Relaxed surfaces of Pr4PdHg (F-43m)

Miller indices refer to the conventional cell with roughly a = 14.1 Å. A slab's termination, or an adsorbate's site, needn't be the most stable one. Unless it was free, the lattice is the bulk crystal's, which may come from another functional.

A (100) slab (8 Hg, 8 Pd and 32 Pr atoms), relaxed in r2SCAN+rVV10 with the first 17 atoms held:
48
Lattice="9.966 0 0 0 9.966 0 0 0 28.7991" pbc="T T F"
Pr 4.983 4.983 11.89
Pr 3.059 1.924 12.791
Pr 6.907 1.924 12.791
Pr 3.059 8.042 12.791
Pr 6.907 8.042 12.791
Pr 0 0 13.692
Hg 0 3.313 13.972
Hg 0 6.653 13.972
Pd 4.983 2.88 14.827
Pr 2.908 4.983 14.847
Pr 7.058 4.983 14.847
Pd 4.983 7.086 14.827
Pr 4.983 0 15.512
Pr 1.854 1.854 16.314
Pr 8.112 1.854 16.314
Pr 1.854 8.112 16.314
Pr 8.112 8.112 16.314
Pr 1.927 0 7.87
Pr 8.039 0 7.87
Pd 0 2.167 7.987
Pd 0 7.799 7.987
Pr 0 4.983 8.237
Pr 3.032 3.158 9.223
Pr 6.934 3.158 9.223
Pr 3.032 6.808 9.223
Pr 6.934 6.808 9.223
Pr 4.983 0 10.169
Pd 2.081 0 10.755
Pd 7.885 0 10.755
Pr 0 2.13 10.819
Pr 0 7.836 10.819
Hg 1.715 4.983 11.568
Hg 8.251 4.983 11.568
Pr 0 4.983 17.218
Pr 4.983 2.987 17.738
Pr 4.983 6.979 17.738
Pd 2.83 4.983 17.879
Pd 7.136 4.983 17.879
Hg 3.229 0 18.539
Hg 6.737 0 18.539
Pr 0 0 18.914
Pr 2.023 3.025 19.907
Pr 7.943 3.025 19.907
Pr 2.023 6.941 19.907
Pr 7.943 6.941 19.907
Hg 4.983 1.564 20.614
Hg 4.983 8.402 20.614
Pr 4.983 4.983 20.838

A (331) slab (16 Hg, 16 Pd and 64 Pr atoms), relaxed in r2SCAN+rVV10 with the first 39 atoms held:
96
Lattice="9.966 0 0 4.983 21.7205 0 0 0 28.4754" pbc="T T F"
Pr 9.966 4.307 12.143
Hg 3.313 4.579 12.079
Hg 6.653 4.579 12.079
Pr 8.042 17.85 12.094
Pr 11.89 17.85 12.094
Pr 9.966 12.766 12.281
Pr 3.059 10.73 12.606
Pr 6.907 10.73 12.606
Pr 2.075 1.428 12.822
Pr 7.891 1.428 12.822
Pr 6.837 14.436 12.97
Pr 13.095 14.436 12.97
Pr 1.854 7.285 13.347
Pr 8.112 7.285 13.347
Pr 9.966 20.939 13.342
Pd 7.086 20.273 13.5
Pd 12.846 20.273 13.5
Pd 4.983 8.967 14.003
Hg 4.983 2.663 14.247
Hg 9.966 9.899 14.229
Pr 4.983 17.414 14.173
Pr 9.966 15.642 14.591
Pr 4.983 6.098 14.709
Pd 9.966 1.93 14.864
Pr 1.924 4.131 15.327
Pr 8.042 4.131 15.327
Hg 8.296 12.581 15.312
Hg 11.636 12.581 15.312
Pr 4.983 12.309 15.377
Pr 4.983 20.769 15.514
Pr 8.042 18.732 15.839
Pr 11.89 18.732 15.839
Pr 2.908 9.43 16.055
Pr 7.058 9.43 16.055
Pr 3.129 0.718 16.204
Pr 6.837 0.718 16.204
Pr 9.966 7.221 16.576
Pr 6.837 15.287 16.58
Pr 13.095 15.287 16.58
Hg 9.966 8.693 8.023
Pr 9.966 11.969 8.349
Pr 4.983 20.945 8.286
Pd 4.983 7.394 8.653
Pr 9.966 18.099 8.809
Pr 3.096 9.821 8.925
Pr 6.87 9.821 8.925
Pr 4.983 4.547 9.184
Hg 6.696 18.337 9.188
Hg 13.236 18.337 9.188
Pr 1.956 2.702 9.412
Pr 8.01 2.702 9.412
Pr 1.913 6.39 9.611
Pr 8.053 6.39 9.611
Pr 7.937 15.215 9.557
Pr 11.995 15.215 9.557
Pr 4.983 12.878 10.072
Pr 8.192 21.072 10.089
Pr 11.74 21.072 10.089
Pd 7.856 12.3 10.272
Pd 12.076 12.3 10.272
Pd 9.966 1.033 10.647
Pr 9.966 9.33 10.941
Hg 4.983 1.885 11.02
Hg 4.983 16.295 11.045
Pr 4.983 7.606 11.409
Pd 9.966 15.672 11.578
Pr 4.983 19.922 11.579
Pd 2.858 6.548 16.733
Pd 7.108 6.548 16.733
Pr 4.983 3.611 17.404
Pd 9.966 17.178 17.394
Hg 4.983 17.809 17.535
Hg 9.966 10.705 17.59
Pr 9.966 1.904 17.824
Pr 9.966 14.272 17.767
Pd 4.983 9.966 18.122
Hg 6.673 20.594 18.406
Hg 13.259 20.594 18.406
Pr 3.06 12.114 18.505
Pr 6.906 12.114 18.505
Pr 4.983 7.109 18.615
Pr 9.966 20.464 18.606
Pr 1.858 5.002 19.11
Pr 8.108 5.002 19.11
Pr 7.798 17.506 19.315
Pr 12.134 17.506 19.315
Pr 8.116 8.909 19.454
Pr 11.816 8.909 19.454
Pd 7.824 14.554 19.642
Pd 12.108 14.554 19.642
Pr 2.963 1.551 19.903
Pr 7.003 1.551 19.903
Pr 4.983 15.076 19.897
Pd 9.966 2.994 20.338
Hg 4.983 4.255 20.331
Pr 9.966 12.332 20.571

A (311) slab (12 Hg, 12 Pd and 48 Pr atoms), relaxed in r2SCAN+rVV10 with the first 28 atoms held:
72
Lattice="9.966 0 0 -4.983 16.5268 0 0 0 28.1074" pbc="T T F"
Pd 4.983 10.049 11.828
Pr 0 13.138 12.03
Pr -3.059 15.262 12.035
Pr 3.059 15.262 12.035
Hg 3.313 2.006 12.271
Hg 6.653 2.006 12.271
Pr 0 1.887 12.524
Pr 4.983 5.01 12.719
Pr 0 7.17 13.003
Pd 2.88 6.878 13.622
Pd 7.086 6.878 13.622
Pr -1.854 10.342 13.611
Pr 1.854 10.342 13.611
Pr 4.983 12.362 13.676
Hg 0 16.015 13.695
Pd 4.983 15.258 14.284
Pr 4.983 8.763 14.488
Pr 1.924 4.269 14.644
Pr 8.042 4.269 14.644
Hg 4.983 2.51 15.12
Pr 2.075 0.626 15.199
Pr 7.891 0.626 15.199
Pr -1.854 13.697 15.192
Pr 1.854 13.697 15.192
Pd 0 2.537 16.078
Pr 4.983 5.626 16.279
Pr -1.924 7.75 16.284
Pr 1.924 7.75 16.284
Pr 2.928 6.457 7.854
Pr 7.038 6.457 7.854
Pr 0 3.909 8.009
Pr 4.983 9.51 8.219
Hg -1.587 9.487 8.385
Hg 1.587 9.487 8.385
Pr 0 12.526 8.414
Pr 4.983 14.468 8.718
Pr 1.843 1.127 9.217
Pr 8.123 1.127 9.217
Pr 4.983 3.371 9.308
Hg 0 6.884 9.506
Pd -2.084 14.452 9.452
Pd 2.084 14.452 9.452
Pd 4.983 6.174 9.893
Pr -3.09 11.812 10.373
Pr 3.09 11.812 10.373
Pr 0 16.292 10.358
Pr 1.884 4.626 10.927
Pr 8.082 4.626 10.927
Pr 2.986 8.109 10.978
Pr 6.98 8.109 10.978
Hg 0 10.129 10.993
Hg -3.244 11.018 16.488
Hg 3.244 11.018 16.488
Pr 0 10.999 16.802
Pr 4.983 14.026 16.932
Pr 0 16.037 17.26
Pr 0 4.819 17.793
Pd -2.795 15.833 17.781
Pd 2.795 15.833 17.781
Pr 3.136 2.657 17.901
Pr 6.83 2.657 17.901
Hg 4.983 8.299 18.043
Pr 0 1.051 18.648
Pd 0 7.692 18.598
Hg 4.983 11.459 19.002
Pr -2.18 13.325 19.137
Pr 2.18 13.325 19.137
Pr 2.952 6.078 19.321
Pr 7.014 6.078 19.321
Pr -2.238 9.639 19.345
Pr 2.238 9.639 19.345
Pd 0 11.529 19.66

A (511) slab (16 Hg, 16 Pd and 64 Pr atoms), relaxed in r2SCAN+rVV10 with the first 41 atoms held:
96
Lattice="9.966 0 0 -4.983 25.8925 0 0 0 25.6697" pbc="T T F"
Pr 4.983 11.726 11.073
Pd 4.983 14.683 11.197
Pr 4.983 4.317 11.336
Pr 0 6.494 11.261
Pr -1.854 9.723 11.34
Pr 1.854 9.723 11.34
Hg 3.313 1.28 11.386
Hg 6.653 1.28 11.386
Hg 0 18.548 11.402
Pr 0 1.204 11.656
Pr -3.059 23.908 11.69
Pr 3.059 23.908 11.69
Pr -2.908 16.702 11.789
Pr 2.908 16.702 11.789
Pd 2.88 6.308 11.92
Pd 7.086 6.308 11.92
Pr 0 21.811 12.034
Pr -1.854 13.292 12.349
Pr 1.854 13.292 12.349
Pd 4.983 18.732 12.342
Pr 4.983 8.31 12.465
Hg 0 24.923 13.205
Pr 1.924 3.902 13.355
Pr 8.042 3.902 13.355
Pr 4.983 21.316 13.785
Pd 4.983 24.273 13.91
Pr 4.983 13.907 14.048
Pr 0 16.084 13.973
Hg 4.983 2.245 14.114
Hg 3.313 10.87 14.099
Hg 6.653 10.87 14.099
Pr -1.854 19.313 14.053
Pr 1.854 19.313 14.053
Pr 1.924 7.605 14.403
Pr 8.042 7.605 14.403
Pr 0 10.794 14.368
Pr 2.075 0.399 14.502
Pr 7.891 0.399 14.502
Pd -2.88 15.898 14.632
Pd 2.88 15.898 14.632
Pr 4.983 5.509 14.746
Pr 2.937 10.71 8.087
Pr 7.029 10.71 8.087
Hg 0 5.944 8.221
Pr 4.983 1.995 8.363
Pr 4.983 22.563 8.544
Pd 4.983 4.789 8.58
Pr 0 20.622 8.571
Pr -3.156 25.805 8.562
Pr 3.156 25.805 8.562
Hg 0 9.079 8.803
Pr 4.983 17.593 8.854
Pr 3.054 14.491 8.951
Pr 6.912 14.491 8.951
Hg -1.629 17.615 8.95
Hg 1.629 17.615 8.95
Pr 3.055 7.039 9.058
Pr 6.911 7.039 9.058
Pr 0 12.321 9.345
Pd -2.091 22.7 9.272
Pd 2.091 22.7 9.272
Pr 1.906 3.579 9.529
Pr 8.06 3.579 9.529
Pd 4.983 9.235 9.574
Pr 0 24.66 9.86
Hg 0 15.342 10.545
Pr -3.091 20.232 10.617
Pr 3.091 20.232 10.617
Pd 0 2.4 15.072
Pr 4.983 17.813 15.149
Pr -1.844 22.959 15.101
Pr 1.844 22.959 15.101
Hg 4.983 8.418 15.992
Pr -1.935 13.548 16.14
Pr 1.935 13.548 16.14
Pr 0 4.993 16.367
Hg 4.983 11.829 16.545
Hg -3.33 20.419 16.594
Hg 3.33 20.419 16.594
Pd 0 7.983 16.664
Pr 3.159 2.828 16.787
Pr 6.807 2.828 16.787
Pr 4.983 23.521 16.839
Pr 0 25.43 16.927
Pr 2.346 9.915 17.145
Pr 7.62 9.915 17.145
Pr -1.926 17.275 17.078
Pr 1.926 17.275 17.078
Pr 0 20.556 17.069
Pd 0 11.64 17.187
Pd -2.813 25.506 17.218
Pd 2.813 25.506 17.218
Pr 4.983 14.853 17.439
Pr 2.978 6.409 17.68
Pr 6.988 6.409 17.68
Pr 0 1.423 17.81

A (311) slab (12 Hg, 12 Pd and 48 Pr atoms), relaxed in r2SCAN+rVV10 with the first 28 atoms held:
72
Lattice="9.966 0 0 -4.983 16.5268 0 0 0 29.1016" pbc="T T F"
Pr 4.983 12.362 12.01
Hg 0 16.015 12.03
Pd 4.983 15.258 12.618
Pr 4.983 8.763 12.823
Pr 1.924 4.269 12.978
Pr 8.042 4.269 12.978
Pr 2.075 0.626 13.534
Pr 7.891 0.626 13.534
Hg 4.983 2.51 13.454
Pr -1.854 13.697 13.526
Pr 1.854 13.697 13.526
Pd 0 2.537 14.412
Pr 4.983 5.626 14.613
Pr -1.924 7.75 14.619
Pr 1.924 7.75 14.619
Hg -3.313 11.021 14.855
Hg 3.313 11.021 14.855
Pr 0 10.901 15.108
Pr 4.983 14.025 15.303
Pr 0 16.185 15.586
Pr 3.129 2.83 16.195
Pr 6.837 2.83 16.195
Pd -2.88 15.893 16.206
Pd 2.88 15.893 16.206
Pr 0 4.849 16.259
Hg 4.983 8.503 16.279
Pd 0 7.746 16.868
Pr 0 1.251 17.072
Hg 0 6.954 8.302
Pd 4.983 5.864 8.447
Pr -2.925 11.788 8.912
Pr 2.925 11.788 8.912
Pr 2.038 4.53 9.165
Pr 7.928 4.53 9.165
Pr 3.058 7.996 9.258
Pr 6.908 7.996 9.258
Hg 0 10.009 9.349
Pd 4.983 10.113 10.117
Pr 0 13.106 10.406
Pr -3.015 15.4 10.364
Pr 3.015 15.4 10.364
Pr 0 1.898 10.846
Hg 3.336 1.99 10.812
Hg 6.63 1.99 10.812
Pr 4.983 4.986 11.084
Pr 0 7.086 11.356
Pd 2.898 6.883 11.956
Pd 7.068 6.883 11.956
Pr -1.873 10.286 11.981
Pr 1.873 10.286 11.981
Pr -1.932 13.335 17.253
Pr 1.932 13.335 17.253
Pr -2.119 9.689 17.696
Pr 2.119 9.689 17.696
Pr 3.136 6.267 17.813
Pr 6.83 6.267 17.813
Hg 4.983 11.558 17.757
Pd 0 11.561 18.586
Pr 3.112 0.264 18.891
Pr 6.854 0.264 18.891
Hg 1.664 3.523 18.881
Hg 8.302 3.523 18.881
Pr 4.983 14.511 18.941
Pr 4.983 3.571 19.386
Pr 0 6.547 19.588
Pr 4.983 8.435 20
Pd -2.193 8.444 20.251
Pd 2.193 8.444 20.251
Pr -3.142 11.677 20.449
Pr 3.142 11.677 20.449
Pr 0 13.762 20.454
Pr 0 10.095 21.079

A (111) slab (8 Hg, 8 Pd and 32 Pr atoms), relaxed in r2SCAN+rVV10 with the first 20 atoms held:
48
Lattice="9.966 0 0 -4.983 8.6308 0 0 0 30.1269" pbc="T T F"
Pr 0 3.532 12.232
Pr -1.924 6.865 12.232
Pr 1.924 6.865 12.232
Hg 1.67 0.964 14.048
Hg 8.296 0.964 14.048
Hg 4.983 6.702 14.048
Pr 4.983 0.736 14.21
Pr 3.129 3.948 14.21
Pr 6.837 3.948 14.21
Pd 0 5.754 14.188
Pr 0 3.358 15.917
Pr -2.075 6.952 15.917
Pr 2.075 6.952 15.917
Hg 0 0 16.776
Pr 3.059 1.766 17.228
Pr 6.907 1.766 17.228
Pr 4.983 5.099 17.228
Pd -2.103 4.539 17.623
Pd 2.103 4.539 17.623
Pd 0 8.183 17.623
Pr 2.098 1.211 7.803
Pr 7.868 1.211 7.803
Pr 4.983 6.208 7.803
Hg 4.983 2.877 8.635
Pr -1.964 4.62 9.15
Pr 1.964 4.62 9.15
Pr 0 8.022 9.15
Pd 0 2.414 9.423
Pd -2.892 7.424 9.423
Pd 2.892 7.424 9.423
Pr 0 0 11.084
Pr 3.118 1.8 11.211
Pr 6.848 1.8 11.211
Pr 4.983 5.03 11.211
Pr 0 5.754 19.181
Pr 0 2.09 19.344
Pr -3.173 7.586 19.344
Pr 3.173 7.586 19.344
Pr 4.983 0.692 20.418
Pr 3.091 3.97 20.418
Pr 6.876 3.97 20.418
Hg 0 3.853 21.925
Hg -1.646 6.704 21.925
Hg 1.646 6.704 21.925
Pd 4.983 2.877 22.309
Pr 1.908 1.102 22.434
Pr 8.058 1.102 22.434
Pr 4.983 6.427 22.434

A (211) slab (16 Hg, 16 Pd and 64 Pr atoms), relaxed in r2SCAN+rVV10 with the first 42 atoms held:
96
Lattice="9.966 0 0 0 24.4117 0 0 0 26.6197" pbc="T T F"
Pr 1.924 15.811 11.32
Pr 8.042 15.811 11.32
Pr 1.854 21.857 11.279
Pr 8.112 21.857 11.279
Pd 2.103 7.279 11.423
Pd 7.863 7.279 11.423
Pr 2.908 0.847 11.888
Pr 7.058 0.847 11.888
Pr 3.059 4.532 11.975
Pr 6.907 4.532 11.975
Pr 3.129 10.692 12.015
Pr 6.837 10.692 12.015
Hg 0 2.716 12.138
Hg 3.313 18.991 12.121
Hg 6.653 18.991 12.121
Pr 0 12.669 12.431
Pr 0 18.829 12.35
Pr 0 8.984 12.604
Pd 4.983 2.576 13.086
Hg 4.983 16.263 13.086
Pr 4.983 21.871 13.086
Pd 0 15.416 13.534
Pr 0 23.948 13.741
Pr 0 5.583 13.822
Pr 3.059 7.674 14.197
Pr 6.907 7.674 14.197
Pr 3.129 13.72 14.156
Pr 6.837 13.72 14.156
Pd 2.88 23.553 14.3
Pd 7.086 23.553 14.3
Pr 2.075 17.121 14.765
Pr 7.891 17.121 14.765
Pr 1.854 2.555 14.892
Pr 8.112 2.555 14.892
Pr 1.924 20.806 14.852
Pr 8.042 20.806 14.852
Hg 1.67 10.853 14.998
Hg 8.296 10.853 14.998
Hg 4.983 18.991 15.015
Pr 4.983 10.692 15.227
Pr 4.983 4.532 15.307
Pr 4.983 0.847 15.481
Pd 0 6.91 7.81
Pr 0 15.713 8.091
Pr 2.91 5.398 8.301
Pr 7.056 5.398 8.301
Pr 0 21.722 8.259
Pr 2.9 24.147 8.506
Pr 7.066 24.147 8.506
Pd 2.867 15.585 8.7
Pd 7.099 15.585 8.7
Pr 1.831 18.746 8.945
Pr 8.135 18.746 8.945
Pr 1.941 8.848 8.994
Pr 8.025 8.848 8.994
Pr 1.913 12.704 9.118
Pr 8.053 12.704 9.118
Hg 4.983 10.742 9.412
Pr 4.983 2.593 9.456
Hg 1.655 2.685 9.485
Hg 8.311 2.685 9.485
Pr 4.983 20.911 9.522
Pr 4.983 17.252 9.885
Pr 0 5.589 10.236
Pd 0 10.707 10.203
Hg 0 24.4 10.262
Pd 4.983 23.587 10.481
Pr 4.983 7.572 10.815
Pr 4.983 13.765 10.765
Pr 0 13.731 15.949
Hg 0 8.112 15.961
Pd 0 18.812 15.962
Pd 4.983 7.202 16.592
Pr 4.983 15.669 16.603
Pr 4.983 21.733 16.766
Pr 1.791 5.544 17.001
Pr 8.175 5.544 17.001
Pd 2.207 15.351 17.064
Pd 7.759 15.351 17.064
Pr 1.913 23.881 17.138
Pr 8.053 23.881 17.138
Pr 2.788 8.97 17.625
Pr 7.178 8.97 17.625
Hg 0 10.864 17.606
Hg 3.271 2.735 17.697
Hg 6.695 2.735 17.697
Pr 3.128 18.644 17.765
Pr 6.838 18.644 17.765
Pr 2.824 12.643 17.955
Pr 7.142 12.643 17.955
Pr 0 2.523 18.148
Pr 0 20.659 18.108
Pd 4.983 10.788 18.183
Pr 0 16.898 18.198
Hg 4.983 0.171 18.481
Pr 4.983 5.267 18.773

A (531) slab (20 Hg, 20 Pd and 80 Pr atoms), relaxed in r2SCAN+rVV10 with the first 50 atoms held:
120
Lattice="17.2617 0 0 -2.8769 17.0202 0 0 0 29.042" pbc="T T F"
Pr 1.111 10.732 12.022
Pd 6.968 10.386 12.283
Pr 7.52 4.853 12.399
Pr 0.736 7.046 12.396
Pr 14.385 7.052 12.384
Hg 7.683 1.299 12.531
Hg 11.508 12.638 12.545
Pd 0 1.232 12.654
Pr 13.649 1.221 12.673
Pr 4.556 14.871 12.783
Pr 15.04 12.422 12.942
Pr 13.187 15.603 13.181
Hg 4.79 2.766 13.33
Pr 10.853 6.543 13.319
Pr 3.948 8.674 13.283
Pd 3.325 12.233 13.289
Pr 10.437 2.85 13.56
Pr 12.578 9.794 13.892
Pr 1.111 14.112 13.861
Hg 13.42 4.208 14.115
Pr 2.396 0.405 14.173
Pr 1.806 3.969 14.169
Pr 7.52 8.233 14.239
Pd 6.968 14.081 14.294
Pr 9.742 15.109 14.404
Pd -1.663 14.762 14.666
Pr -1.111 9.23 14.781
Pr 5.754 11.429 14.766
Pr 9.367 11.422 14.778
Hg -0.948 5.675 14.914
Hg 2.877 17.015 14.927
Pd 8.631 5.608 15.037
Pr 5.018 5.598 15.056
Pr 16.064 2.227 15.165
Pr 6.409 16.799 15.324
Pr 7.433 2.959 15.564
Hg 13.42 7.142 15.712
Pr 2.222 10.92 15.701
Pr 12.578 13.051 15.665
Pd 11.956 16.61 15.671
Pr 1.806 7.227 15.942
Pr 12.619 1.468 16.244
Pr 3.948 14.17 16.274
Hg 4.79 8.585 16.497
Pr 11.026 4.782 16.555
Pr 10.437 8.346 16.551
Pr -1.111 12.61 16.621
Pd 1.214 1.437 16.677
Pr 3.988 2.465 16.786
Pd 9.845 2.119 17.048
Hg 11.727 4.005 8.125
Pr 14.98 3.492 8.476
Pr 13.293 6.853 8.549
Hg 1.802 10.974 9.001
Pr 12.419 0.883 9.187
Pr 1.257 5.46 9.222
Pr -0.575 8.693 9.42
Pr -1.115 12.368 9.377
Pr 4.833 16.635 9.465
Pd 6.852 5.086 9.734
Pr 9.701 6.377 9.686
Pd 15.694 5.942 9.883
Pr 16.094 0.246 10.012
Pr 9.24 2.779 9.978
Pr 5.603 2.403 10.086
Hg 2.839 8.245 10.271
Pr 2.188 13.985 10.251
Pd 5.615 14.133 10.287
Pr 13.221 10.546 10.36
Hg 13.525 13.938 10.395
Pr 6.331 7.979 10.558
Pr 4.632 11.383 10.805
Pd 11.966 7.878 10.911
Pr 2.174 2.128 10.953
Pr 12.512 4.255 11.011
Hg 10.55 15.413 11.123
Pr -0.99 15.55 11.147
Pr 4.008 5.347 11.442
Pr 9.686 9.662 11.451
Pr 8.069 13.108 11.693
Hg 1.916 16.816 11.74
Pr 7.539 16.624 11.783
Pr 16.164 3.848 11.907
Pd 15.565 9.724 11.879
Pr 7.552 13.556 17.141
Pr 0.788 15.845 17.103
Pr 14.36 15.872 17.119
Hg 7.666 10.064 17.154
Hg 14.406 4.446 17.395
Pr 13.573 9.983 17.469
Pd 0.086 10.107 17.546
Pr 7.498 6.623 17.633
Pr 0.638 4.107 17.707
Pr -1.19 7.467 17.733
Hg 4.775 11.517 17.945
Pr 6.887 0.311 17.964
Pd 6.136 3.987 18.048
Pr 10.849 15.241 18.166
Pr 10.336 11.558 18.545
Pr 15.357 1.706 18.704
Pr 3.86 5.706 18.669
Hg 13.473 12.97 18.676
Pr 2.458 9.199 18.937
Pr 1.912 12.771 18.897
Pd 10.064 5.785 19.002
Pr 7.634 16.961 19.022
Pd 1.128 6.555 19.115
Pr 12.498 7.128 19.298
Pr 8.605 3.291 19.391
Hg -0.883 14.43 19.428
Pr 1.747 0.905 19.562
Pr 12.291 3.452 19.554
Pd 8.55 14.103 19.637
Pr 5.252 14.175 19.815
Pr -1.312 11.061 19.933
Pd 14.896 8.28 20.122
Pr 5.069 2.329 20.32
Pr 15.73 5.282 20.361
Pr 1.861 15.822 20.613
Hg 7.674 0.377 20.859

A (511) slab (16 Hg, 16 Pd and 64 Pr atoms), relaxed in r2SCAN+rVV10 with the first 43 atoms held:
96
Lattice="9.966 0 0 -4.983 25.8925 0 0 0 26.259" pbc="T T F"
Pr 0 25.674 11.11
Pr 3.129 3.011 11.189
Pr 6.837 3.011 11.189
Hg -3.313 20.46 11.236
Hg 3.313 20.46 11.236
Pr 4.983 23.497 11.185
Hg 4.983 11.835 11.251
Pr -1.924 17.195 11.54
Pr 1.924 17.195 11.54
Pr 0 20.384 11.505
Pr 2.075 9.989 11.639
Pr 7.891 9.989 11.639
Pd -2.88 25.488 11.769
Pd 2.88 25.488 11.769
Pr 4.983 15.098 11.883
Pr 3.129 6.579 12.199
Pr 6.837 6.579 12.199
Pd 0 12.019 12.192
Pr 0 1.597 12.314
Hg 4.983 18.21 13.054
Pr -1.924 23.082 13.205
Pr 1.924 23.082 13.205
Pr 0 14.603 13.634
Pr 4.983 9.371 13.823
Pd 0 17.56 13.759
Hg 1.67 4.157 13.948
Hg 8.296 4.157 13.948
Pr 0 7.194 13.897
Pr 3.129 12.6 13.902
Pr 6.837 12.6 13.902
Hg 4.983 21.424 13.963
Pr 4.983 4.081 14.218
Pr 3.059 0.892 14.252
Pr 6.907 0.892 14.252
Pr -2.075 19.579 14.351
Pr 2.075 19.579 14.351
Pd 2.103 9.185 14.482
Pd 7.863 9.185 14.482
Pr 4.983 24.688 14.596
Pr 3.129 16.169 14.911
Pr 6.837 16.169 14.911
Pd 0 21.608 14.904
Pr 0 11.187 15.027
Pr 2.045 3.995 7.968
Pr 7.922 3.995 7.968
Pr 4.983 21.188 8.203
Pr 4.983 13.931 8.414
Pr 0 15.844 8.399
Pr -1.827 19.069 8.38
Pr 1.827 19.069 8.38
Pd 4.983 23.991 8.436
Hg 4.983 2.33 8.687
Pr 0 10.893 8.7
Pr 1.964 7.81 8.764
Pr 8.003 7.81 8.764
Hg 3.357 10.927 8.796
Hg 6.609 10.927 8.796
Pr 1.958 0.342 8.926
Pr 8.008 0.342 8.926
Pd -2.895 15.995 9.122
Pd 2.895 15.995 9.122
Pr 4.983 5.632 9.203
Pd 0 2.499 9.438
Pr -1.941 22.697 9.418
Pr 1.941 22.697 9.418
Pr 4.983 17.964 9.724
Hg 4.983 8.642 10.394
Pr -1.895 13.522 10.47
Pr 1.895 13.522 10.47
Pr 0 5.069 10.928
Pd 0 7.99 10.936
Hg 0 1.698 15.839
Pr 3.044 6.836 15.983
Pr 6.923 6.836 15.983
Pr 0 24.197 16.223
Hg 0 5.184 16.442
Pd 4.983 1.295 16.517
Hg -1.67 13.745 16.49
Hg 1.67 13.745 16.49
Pr -3.163 22.011 16.628
Pr 3.163 22.011 16.628
Pr 0 16.818 16.68
Pr 4.983 18.658 16.727
Pr 4.983 13.806 16.924
Pr 2.618 3.217 16.998
Pr 7.348 3.217 16.998
Pd 4.983 4.925 17.025
Pr 3.021 10.528 16.975
Pr 6.945 10.528 16.975
Pd -2.174 18.825 17.067
Pd 2.174 18.825 17.067
Pr 0 8.252 17.398
Pr -2.98 25.601 17.532
Pr 2.98 25.601 17.532
Pr 0 20.628 17.643
Hg 0 11.511 18.094

A (110) slab (12 Hg, 12 Pd and 48 Pr atoms), relaxed in r2SCAN+rVV10 with the first 24 atoms held:
72
Lattice="9.966 0 0 0 14.0941 0 0 0 28.8387" pbc="T T F"
Pr 0 0.803 12.763
Pr 4.983 2.622 12.763
Pd 2.88 5.56 12.763
Pd 7.086 5.56 12.763
Pr 0 6.245 12.763
Pr 2.908 8.514 12.763
Pr 7.058 8.514 12.763
Pr 4.983 11.472 12.763
Hg 1.67 11.752 12.763
Hg 8.296 11.752 12.763
Hg 0 9.389 14.433
Pr 3.129 0 14.617
Pr 6.837 0 14.617
Pr 1.924 3.524 14.687
Pr 8.042 3.524 14.687
Pr 4.983 5.58 14.838
Pd 4.983 8.534 14.866
Pd 0 1.487 15.643
Pr 0 12.627 15.671
Pr 3.059 10.571 15.822
Pr 6.907 10.571 15.822
Pr 1.854 7.047 15.892
Pr 8.112 7.047 15.892
Hg 4.983 2.342 16.076
Pr 0 10.211 7.593
Pr 0 4.544 7.711
Pr 4.983 12.9 7.652
Pr 2.103 1.486 7.768
Pr 7.863 1.486 7.768
Pr 4.983 7.639 7.781
Pd 2.112 12.62 8.045
Pd 7.854 12.62 8.045
Hg 3.287 4.691 8.082
Hg 6.679 4.691 8.082
Hg 4.983 2.209 9.448
Pr 1.779 7.124 9.571
Pr 8.187 7.124 9.571
Pr 3.036 10.499 9.729
Pr 6.93 10.499 9.729
Pd 0 1.566 9.768
Pr 0 12.755 9.988
Pd 4.983 8.503 10.577
Pr 4.983 5.617 10.748
Pr 1.899 3.502 10.831
Pr 8.067 3.502 10.831
Pr 3.173 14.057 10.852
Pr 6.794 14.057 10.852
Hg 0 9.425 10.999
Pr 2.105 1.477 17.748
Pr 7.861 1.477 17.748
Hg 3.27 4.725 17.708
Hg 6.696 4.725 17.708
Pr 4.983 7.89 17.727
Pr 0 4.447 17.755
Pr 0 9.598 17.761
Pd 2.115 12.597 17.791
Pd 7.851 12.597 17.791
Pr 4.983 13.225 17.805
Hg 4.983 2.192 19.507
Pr 1.915 7.046 19.726
Pr 8.051 7.046 19.726
Pr 3.109 10.561 19.725
Pr 6.857 10.561 19.725
Pr 0 12.772 19.724
Pd 0 1.636 19.896
Pr 4.983 5.256 20.441
Pd 4.983 8.188 20.478
Pr 1.939 3.517 20.739
Pr 8.027 3.517 20.739
Hg 0 9.636 20.792
Pr 3.06 0.108 20.855
Pr 6.906 0.108 20.855
